Relaxed crystal structures

Mg2(SO4)S (I41/amd), relaxed in r2SCAN+rVV10:
{"group": "I4_1/amd", "origin": 2, "cell": {"a": 6.145, "c": 13.637}, "sites": [["Mg", "8e", 0, 0.25, 0.0526], ["S", "4a", 0, 0.75, 0.125], ["S", "4b", 0, 0.25, 0.375], ["O", "16h", 0, 0.0586, 0.3111]]}

Mg2(SO4)S (I-42d), relaxed in r2SCAN+rVV10:
{"group": "I-42d", "cell": {"a": 6.169, "c": 13.625}, "sites": [["Mg", "8d", 0.1335, 0.25, 0.125], ["S", "4a", 0, 0, 0], ["S", "4b", 0, 0, 0.5], ["O", "16e", 0.3052, 0.4777, 0.0619]]}

Mg2(SO4)S (Pna21), relaxed in r2SCAN+rVV10:
{"group": "Pna2_1", "cell": {"a": 8.342, "b": 9.007, "c": 6.648}, "sites": [["Mg", "4a", 0.0198, 0.0773, 0.33], ["Mg", "4a", 0.4023, 0.185, 0.9795], ["S", "4a", 0.114, 0.1217, -0.0047], ["S", "4a", 0.3789, 0.1275, 0.4956], ["O", "4a", 0.2187, 0.0589, 0.4873], ["O", "4a", 0.4008, 0.2268, 0.3149], ["O", "4a", 0.3963, 0.2211, 0.6744], ["O", "4a", 0.5026, 0.0128, 0.4905]]}

Mg2(SO4)S (Imma), relaxed in r2SCAN+rVV10:
{"group": "Imma", "cell": {"a": 5.091, "b": 6.266, "c": 14.253}, "sites": [["Mg", "4a", 0, 0, 0], ["Mg", "4e", 0, 0.25, 0.3162], ["S", "4e", 0, 0.25, 0.1427], ["S", "4e", 0, 0.25, 0.6063], ["O", "8h", 0, 0.0596, 0.6637], ["O", "8i", 0.2636, 0.25, 0.9566]]}

Mg2(SO4)S (C2/m), relaxed in r2SCAN+rVV10:
{"group": "C2/m", "cell": {"a": 61.284, "b": 5.107, "c": 6.818, "beta": 90.69}, "sites": [["Mg", "2a", 0, 0, 0], ["Mg", "2c", 0, 0, 0.5], ["Mg", "4i", 0.5631, 0, 0.0102], ["Mg", "4i", 0.5639, 0, 0.5097], ["Mg", "4i", 0.1299, 0, -0.012], ["Mg", "4i", 0.1231, 0, 0.4891], ["Mg", "4i", 0.6767, 0, 0.1148], ["Mg", "4i", 0.2048, 0, 0.3577], ["Mg", "4i", 0.2047, 0, 0.8863], ["Mg", "4i", 0.7339, 0, 0.123], ["Mg", "4i", 0.7343, 0, 0.6206], ["S", "4i", 0.171, 0, 0.1221], ["S", "4i", 0.7044, 0, 0.3733], ["S", "4i", 0.7043, 0, 0.8626], ["S", "4i", 0.2353, 0, 0.1243], ["S", "4i", 0.2334, 0, 0.6237], ["S", "4i", 0.5189, 0, 0.7526], ["S", "4i", 0.0446, 0, 0.2564], ["S", "4i", 0.0819, 0, 0.7586], ["S", "4i", 0.6084, 0, 0.2502], ["S", "4i", 0.6433, 0, 0.7338], ["O", "4i", 0.5322, 0, 0.5766], ["O", "4i", 0.5314, 0, 0.9359], ["O", "8j", 0.0047, 0.2611, 0.7492], ["O", "4i", 0.0316, 0, 0.0758], ["O", "4i", 0.0317, 0, 0.4348], ["O", "8j", 0.0588, 0.239, 0.2576], ["O", "4i", 0.0922, 0, 0.5658], ["O", "4i", 0.097, 0, 0.9254], ["O", "8j", 0.0679, 0.2395, 0.7674], ["O", "4i", 0.5953, 0, 0.0712], ["O", "4i", 0.5956, 0, 0.4295], ["O", "8j", 0.1227, 0.2602, 0.2512], ["O", "4i", 0.6598, 0, 0.5861], ["O", "4i", 0.6503, 0, 0.9416], ["O", "8j", 0.1294, 0.2563, 0.7164]]}

Mg2(SO4)S (P2221), relaxed in r2SCAN+rVV10:
{"group": "P222_1", "cell": {"a": 5.218, "b": 34.223, "c": 6.223}, "sites": [["Mg", "2a", 0, 0, 0], ["Mg", "4e", 0.5, 0.115, -0.0015], ["Mg", "4e", -0.0049, 0.2338, 0.012], ["Mg", "4e", 0.2525, 0.3367, 0.0363], ["Mg", "4e", 0.237, 0.4179, 0.5076], ["Mg", "2b", 0.2565, 0.5, 0], ["S", "2c", 0, 0.2955, 0.25], ["S", "2c", 0, 0.6279, 0.25], ["S", "2d", 0.5, 0.3821, 0.25], ["S", "2c", 0, 0.4598, 0.25], ["S", "2d", 0.5, 0.5418, 0.25], ["S", "2d", 0.5, 0.9662, 0.25], ["S", "2c", 0, 0.0813, 0.25], ["S", "2c", 0, 0.8484, 0.25], ["S", "2d", 0.5, 0.1951, 0.25], ["S", "2d", 0.5, 0.7291, 0.25], ["O", "4e", 0.4999, 0.9426, 0.0555], ["O", "4e", 0.2676, 0.992, 0.25], ["O", "4e", -0.0001, 0.0578, 0.0551], ["O", "4e", 0.2325, 0.1071, 0.2499], ["O", "4e", -0.0009, 0.1756, 0.5568], ["O", "4e", 0.231, 0.1253, 0.7498], ["O", "4e", 0.5022, 0.1719, 0.0542], ["O", "4e", 0.2695, 0.2208, 0.2477], ["O", "4e", 0.5057, 0.295, 0.5568], ["O", "4e", 0.2643, 0.2457, 0.7454]]}

Mg2(SO4)S (P21/c), relaxed in r2SCAN+rVV10:
{"group": "P2_1/c", "cell": {"a": 17.558, "b": 7.715, "c": 6.681, "beta": 104.44}, "sites": [["Mg", "4e", 0.0708, 0.2491, 0.0468], ["Mg", "4e", 0.2311, 0.7535, 0.1479], ["Mg", "4e", 0.4409, 0.662, 0.8243], ["Mg", "4e", 0.3746, 0.1302, 0.938], ["S", "4e", 0.3475, 0.6747, 0.4654], ["S", "4e", 0.4585, 0.165, 0.2999], ["S", "4e", 0.0795, 0.6055, 0.3014], ["S", "4e", 0.2239, 0.1062, 0.4001], ["O", "4e", 0.0772, 0.5017, 0.1177], ["O", "4e", 0.0781, 0.5036, 0.4844], ["O", "4e", 0.0097, 0.7237, 0.2559], ["O", "4e", 0.1532, 0.7124, 0.3484], ["O", "4e", 0.2335, 0.0041, 0.2234], ["O", "4e", 0.2304, -0.0009, 0.5848], ["O", "4e", 0.1454, 0.1945, 0.3457], ["O", "4e", 0.2845, 0.2405, 0.4515]]}

Mg2(SO4)S (P2/c), relaxed in r2SCAN+rVV10:
{"group": "P2/c", "cell": {"a": 21.991, "b": 7.752, "c": 6.632, "beta": 105.06}, "sites": [["Mg", "2c", 0, 0.5, 0], ["Mg", "4g", 0.12, -0.0014, 0.1043], ["Mg", "4g", 0.2453, 0.5062, 0.2056], ["Mg", "4g", 0.359, 0.8769, 1.0015], ["Mg", "4g", 0.4187, 0.4191, 0.8832], ["Mg", "2f", 0.5, 0.0923, 0.25], ["S", "4g", 0.3408, 0.4276, 0.5245], ["S", "4g", 0.4243, 0.9123, 0.3711], ["S", "2f", 0.5, 0.4131, 0.25], ["S", "2e", 0, 0.8543, 0.25], ["S", "4g", 0.123, 0.3548, 0.3551], ["S", "4g", 0.2412, 0.8543, 0.4639], ["O", "4g", 0.0006, 0.7515, 0.0662], ["O", "4g", 0.057, 0.9673, 0.3004], ["O", "4g", 0.1221, 0.2509, 0.1714], ["O", "4g", 0.124, 0.2535, 0.5412], ["O", "4g", 0.0653, 0.4669, 0.3068], ["O", "4g", 0.181, 0.4661, 0.4023], ["O", "4g", 0.249, 0.7547, 0.285], ["O", "4g", 0.2445, 0.7454, 0.647], ["O", "4g", 0.1791, 0.9459, 0.4053], ["O", "4g", 0.2904, 0.9851, 0.5248]]}

Mg2(SO4)S (C2/m), relaxed in r2SCAN+rVV10:
{"group": "C2/m", "cell": {"a": 65.58, "b": 5.148, "c": 6.342, "beta": 95.46}, "sites": [["Mg", "2a", 0, 0, 0], ["Mg", "2c", 0, 0, 0.5], ["Mg", "4i", 0.5604, 0, 0.0572], ["Mg", "4i", 0.5604, 0, 0.5616], ["Mg", "4i", 0.1233, 0, 0.1305], ["Mg", "4i", 0.1233, 0, 0.6129], ["Mg", "4i", 0.6592, 0, 0.4084], ["Mg", "4i", 0.1938, 0, 0.5256], ["Mg", "4i", 0.696, 0, 0.8767], ["Mg", "4i", 0.2299, 0, 0.0473], ["Mg", "4i", 0.7326, 0, 0.409], ["S", "4i", 0.155, 0, 0.4061], ["S", "4i", 0.6958, 0, 0.484], ["S", "4i", 0.1926, 0, 0.9177], ["S", "4i", 0.7322, 0, 0.0167], ["S", "4i", 0.231, 0, 0.444], ["S", "4i", 0.5179, 0, 0.7676], ["S", "4i", 0.0425, 0, 0.2918], ["S", "4i", 0.0799, 0, 0.8287], ["S", "4i", 0.6021, 0, 0.3503], ["S", "4i", 0.6413, 0, 0.8922], ["O", "4i", 0.5302, 0, 0.5888], ["O", "4i", 0.5302, 0, 0.9708], ["O", "8j", 0.0043, 0.265, 0.7543], ["O", "4i", 0.0302, 0, 0.0883], ["O", "4i", 0.0302, 0, 0.4712], ["O", "8j", 0.056, 0.2352, 0.3051], ["O", "4i", 0.0924, 0, 0.6509], ["O", "4i", 0.0924, 0, 0.0313], ["O", "8j", 0.0661, 0.2337, 0.8151], ["O", "4i", 0.5901, 0, 0.1463], ["O", "4i", 0.5901, 0, 0.5306], ["O", "8j", 0.116, 0.269, 0.3641], ["O", "4i", 0.6544, 0, 0.7195], ["O", "4i", 0.6535, 0, 0.095], ["O", "8j", 0.1279, 0.2625, 0.876]]}

Mg2(SO4)S (P-1), relaxed in r2SCAN+rVV10:
{"group": "P-1", "cell": {"a": 4.961, "b": 6.153, "c": 31.285, "alpha": 86.75, "beta": 91.84, "gamma": 90.22}, "sites": [["Mg", "2i", 0.6866, 0.9885, 0.0391], ["Mg", "2i", 0.6749, 0.489, 0.0373], ["Mg", "2i", 0.1721, 0.2319, 0.0397], ["Mg", "2i", 0.1719, 0.7448, 0.0396], ["Mg", "2i", 1.0118, 0.4666, 0.1125], ["Mg", "2i", 0.5278, 0.2019, 0.1124], ["Mg", "2i", 0.5277, 0.7328, 0.1123], ["Mg", "2i", 0.1899, 0.1543, 0.2559], ["Mg", "2i", 0.1939, 0.6932, 0.2522], ["S", "2i", 1.0466, 0.9535, 0.1644], ["S", "2i", 0.6788, 0.435, 0.208], ["S", "2i", 0.7227, 0.9027, 0.304], ["S", "2i", 0.4126, 0.3076, 0.374], ["S", "2i", 1.0613, 0.4812, 0.3697], ["S", "2i", 0.3142, 0.019, 0.4098], ["S", "2i", 1.0109, 0.584, 0.4312], ["S", "2i", 0.8964, 0.299, 0.463], ["S", "2i", 0.2576, 0.1306, 0.469], ["O", "1a", 0, 0, 0], ["O", "1c", 0, 0.5, 0], ["O", "2i", 0.4997, 0.2532, 0], ["O", "2i", 0.3705, 0.9775, 0.0758], ["O", "2i", 0.3529, 0.4757, 0.0829], ["O", "2i", 0.8424, 0.2453, 0.0762], ["O", "2i", 0.843, 0.7096, 0.0765], ["O", "2i", 0.7574, 0.9556, 0.1517], ["O", "2i", 0.1808, 0.1579, 0.1501], ["O", "2i", 0.1804, 0.7565, 0.1506], ["O", "2i", 1.0673, 0.9412, 0.2124], ["O", "2i", 0.6976, 0.4468, 0.1596], ["O", "2i", 0.9668, 0.4301, 0.2255], ["O", "2i", 0.5348, 0.6266, 0.2203], ["O", "2i", 0.5327, 0.2391, 0.2219], ["O", "2i", 0.4385, 0.9133, 0.2815], ["O", "2i", 0.8663, 0.1077, 0.291], ["O", "2i", 0.8674, 0.7203, 0.2857], ["O", "2i", 0.6906, 0.8712, 0.349]]}

Mg2(SO4)S (P21/c), relaxed in r2SCAN+rVV10:
{"group": "P2_1/c", "cell": {"a": 8.716, "b": 7.578, "c": 6.938, "beta": 102.14}, "sites": [["Mg", "4e", 0.1629, 0.7492, 0.0417], ["Mg", "4e", 0.4424, 0.1277, 0.8119], ["S", "4e", 0.397, 0.6874, 0.3522], ["S", "4e", 0.1374, 0.1102, 0.2866], ["O", "4e", 0.1584, 0.0035, 0.1179], ["O", "4e", 0.1584, 0.006, 0.4687], ["O", "4e", 0.9751, 0.188, 0.2435], ["O", "4e", 0.2491, 0.2563, 0.3177]]}

Mg2(SO4)S (P-1), relaxed in r2SCAN+rVV10:
{"group": "P-1", "cell": {"a": 4.726, "b": 6.448, "c": 35.122, "alpha": 90.34, "beta": 93.95, "gamma": 89.98}, "sites": [["Mg", "1a", 0, 0, 0], ["Mg", "1c", 0, 0.5, 0], ["Mg", "2i", 0.6685, 0.004, 0.1229], ["Mg", "2i", 0.6685, 0.5036, 0.1228], ["Mg", "2i", 0.3467, 0.0102, 0.2458], ["Mg", "2i", 0.3472, 0.5055, 0.246], ["Mg", "2i", 0.9831, 0.7333, 0.313], ["Mg", "2i", 0.466, 0.8286, 0.3898], ["Mg", "2i", 0.9202, 0.3107, 0.3879], ["Mg", "2i", 0.9961, 0.6734, 0.4637], ["Mg", "2i", 0.4657, 0.1767, 0.4615], ["S", "2i", 0.4788, 0.763, 0.2989], ["S", "2i", 0.9624, 0.6991, 0.3832], ["S", "2i", 0.4202, 0.2002, 0.3905], ["S", "2i", 0.4946, 0.7895, 0.4622], ["S", "2i", 0.9672, 0.2945, 0.4634], ["S", "2i", 0.531, 0.2513, 0.0432], ["S", "2i", 0.1376, 0.7525, 0.0797], ["S", "2i", 0.1991, 0.2558, 0.1663], ["S", "2i", 0.8138, 0.7561, 0.2022], ["S", "2i", 0.8616, 0.2554, 0.2909], ["O", "2i", 0.6667, 0.0623, 0.0307], ["O", "2i", 0.6667, 0.4395, 0.0308], ["O", "2i", 0.2264, 0.2509, 0.0281], ["O", "2i", 0.5389, 0.2527, 0.086], ["O", "2i", 1.0022, 0.9416, 0.0922], ["O", "2i", 1.0024, 0.5641, 0.0921], ["O", "2i", 0.4424, 0.7531, 0.0949], ["O", "2i", 0.1295, 0.7513, 0.0369], ["O", "2i", 0.3361, 0.0667, 0.154], ["O", "2i", 0.3361, 0.4438, 0.154], ["O", "2i", 0.8954, 0.2551, 0.1507], ["O", "2i", 0.2035, 0.2574, 0.2091], ["O", "2i", 0.6806, 0.9458, 0.2148], ["O", "2i", 0.6812, 0.5675, 0.2151], ["O", "2i", 0.1185, 0.7564, 0.2175], ["O", "2i", 0.8025, 0.7542, 0.1594], ["O", "2i", 1.0172, 0.0697, 0.2793], ["O", "2i", 1.0177, 0.4468, 0.2808], ["O", "2i", 0.5781, 0.2587, 0.2695], ["O", "2i", 0.8317, 0.2532, 0.3315]]}

Mg2(SO4)S (P-1), relaxed in r2SCAN+rVV10:
{"group": "P-1", "cell": {"a": 4.704, "b": 6.632, "c": 35.062, "alpha": 90.72, "beta": 89.38, "gamma": 89.95}, "sites": [["Mg", "1a", 0, 0, 0], ["Mg", "1c", 0, 0.5, 0], ["Mg", "2i", 0.4905, 0.0081, 0.1228], ["Mg", "2i", 0.4899, 0.5075, 0.1227], ["Mg", "2i", 0.9843, 0.0217, 0.2463], ["Mg", "2i", 0.9803, 0.5147, 0.2465], ["Mg", "2i", 0.5717, 0.7161, 0.3142], ["Mg", "2i", 0.0257, 0.8286, 0.3897], ["Mg", "2i", 0.4912, 0.3082, 0.3884], ["Mg", "2i", 0.5146, 0.6698, 0.4638], ["Mg", "2i", 0.9913, 0.1728, 0.4615], ["S", "2i", 0.0753, 0.7769, 0.2993], ["S", "2i", 0.5259, 0.689, 0.384], ["S", "2i", 0.99, 0.1902, 0.3905], ["S", "2i", 0.0141, 0.7951, 0.4623], ["S", "2i", 0.4915, 0.3007, 0.4633], ["S", "2i", 0.5181, 0.2529, 0.0441], ["S", "2i", 0.0159, 0.7554, 0.0786], ["S", "2i", 0.9634, 0.2619, 0.1668], ["S", "2i", 0.4598, 0.7631, 0.2016], ["S", "2i", 0.4741, 0.266, 0.2907], ["O", "2i", 0.6582, 0.0681, 0.0308], ["O", "2i", 0.6582, 0.4359, 0.0308], ["O", "2i", 0.2186, 0.2522, 0.0309], ["O", "2i", 0.5317, 0.2554, 0.0868], ["O", "2i", 0.1538, 0.9398, 0.0921], ["O", "2i", 0.1539, 0.5723, 0.0919], ["O", "2i", 0.714, 0.7563, 0.0916], ["O", "2i", 0.0379, 0.7526, 0.0359], ["O", "2i", 0.8275, 0.0766, 0.1533], ["O", "2i", 0.828, 0.4447, 0.1529], ["O", "2i", 0.2665, 0.2604, 0.1541], ["O", "2i", 0.9351, 0.2662, 0.2094], ["O", "2i", 0.3165, 0.9485, 0.2137], ["O", "2i", 0.3185, 0.5795, 0.2144], ["O", "2i", 0.7551, 0.7642, 0.217], ["O", "2i", 0.4583, 0.7591, 0.1589], ["O", "2i", 0.6281, 0.0915, 0.2751], ["O", "2i", 0.6252, 0.4574, 0.2799], ["O", "2i", 0.187, 0.2722, 0.2735], ["O", "2i", 0.4551, 0.2579, 0.3317]]}

Mg2(SO4)S (Pna21), relaxed in r2SCAN:
{"group": "Pna2_1", "cell": {"a": 8.354, "b": 9.097, "c": 6.685}, "sites": [["Mg", "4a", 0.0192, 0.0781, 0.33], ["Mg", "4a", 0.4026, 0.184, 0.9782], ["S", "4a", 0.1125, 0.1212, -0.0045], ["S", "4a", 0.3793, 0.1271, 0.4951], ["O", "4a", 0.218, 0.0623, 0.486], ["O", "4a", 0.4033, 0.226, 0.3165], ["O", "4a", 0.3982, 0.218, 0.6743], ["O", "4a", 0.5, 0.0111, 0.4887]]}

Mg2(SO4)S (P212121), relaxed in r2SCAN+rVV10:
{"group": "P2_12_12_1", "cell": {"a": 4.512, "b": 6.804, "c": 13.552}, "sites": [["Mg", "4a", 0.0083, 0.0832, 0.2503], ["Mg", "4a", 0.1729, 0.0766, 0.9611], ["S", "4a", 0.0131, 0.1656, 0.6382], ["S", "4a", 0.1649, 0.3185, 0.1075], ["O", "4a", 0.1427, 0.1523, 0.5401], ["O", "4a", 0.1577, 0.8526, 0.8517], ["O", "4a", 0.1809, 0.4999, 0.8404], ["O", "4a", 0.2406, 0.8287, 0.2124]]}
